Crystal record: MnCo3Al2 (P-3m1)

The starting structure is a guess, made by putting other elements into another crystal's structure, and relaxing or resizing it with learned potentials.

Structure relaxed by PBEsol in the program VASP. Also run on that structure: r2SCAN (GPAW) and MS1 (VASP). Relaxed separately: the machine-learned potential PET-OMat-S.

Computing times, on virtual CPUs of a shared Intel Xeon server
Method | k-points | One run
PBEsol (VASP) | 10×10×4 | not given
r2SCAN (GPAW) | 10×10×4 | 10 min on 8 CPUs
MS1 (VASP) | 10×10×4 | not given
PET-OMat-S | n/a | under 1 s on 1 CPU
PBEsol+DMFT (w2dynamics) | 12×12×4 | not given
One run is the wall time to compute the 12-atom cell from scratch, at fixed geometry with those k-points, plus any analysis of its bands, orbitals and charges, which differs between methods. DMFT's k-points and times are for primitive cells, which can have fewer atoms, and one run covers its bands and all the iterations of its loop.

The formation energy's elemental references include antiferromagnetic fcc Mn. MS1 is a meta-GGA “made simple”, with one fitted parameter. The density of states is a broadened average over interpolated bands, and can be 20% or more from the value at the Fermi level itself. Bulk MnCo3Al2 was computed with parallel spins. At its relaxed geometry under PBEsol, one antiparallel start ends within 15 meV per magnetic atom, so the true order is left open.

data_MnCo3Al2
_symmetry_space_group_name_H-M 'P-3m1'
_symmetry_Int_Tables_number 164
_cell_length_a 3.981
_cell_length_b 3.981
_cell_length_c 9.77
_cell_angle_alpha 90
_cell_angle_beta 90
_cell_angle_gamma 120
loop_
_atom_site_label
_atom_site_fract_x
_atom_site_fract_y
_atom_site_fract_z
Al1 0 0 0
Al2 0 0 0.5
Al3 0.6667 0.3333 0.3307
Mn1 0.3333 0.6667 0.1659
Co1 0 0 0.2494
Co2 0.3333 0.6667 0.4159
Co3 0.6667 0.3333 0.0834

Formation energy (eV/atom): PBEsol gives −0.440, PET-OMat-S gives −0.444
Spin moment per atom (μB): PBEsol gives 0.68, r2SCAN gives 0.74, MS1 gives 0.69
Volume per atom (Å³): PBEsol gives 11.18, PET-OMat-S gives 11.56
Bulk modulus (GPa): PET-OMat-S gives 181
Density of states within 0.4 eV of E_F (states/eV per atom): PBEsol gives 0.61, r2SCAN gives 0.52, MS1 gives 0.40

It has no band gap in PBEsol, and the states at the Fermi level are mainly Co d and Mn d. Dynamical mean-field theory (PBEsol+DMFT in w2dynamics; U = 7.3 eV and J = 0.88 eV on Co d; U = 6 eV and J = 0.76 eV on Mn d) describes the paramagnet at 600 K. Such results depend on U and J. The paramagnet is a bad metal, in which d electrons of Mn scatter too strongly to form quasiparticles, so it has no mass enhancement. It has unscreened d moments of up to 3.2 μB.

At 0 K, PET-OMat-S finds no imaginary vibration in a supercell of 48 atoms.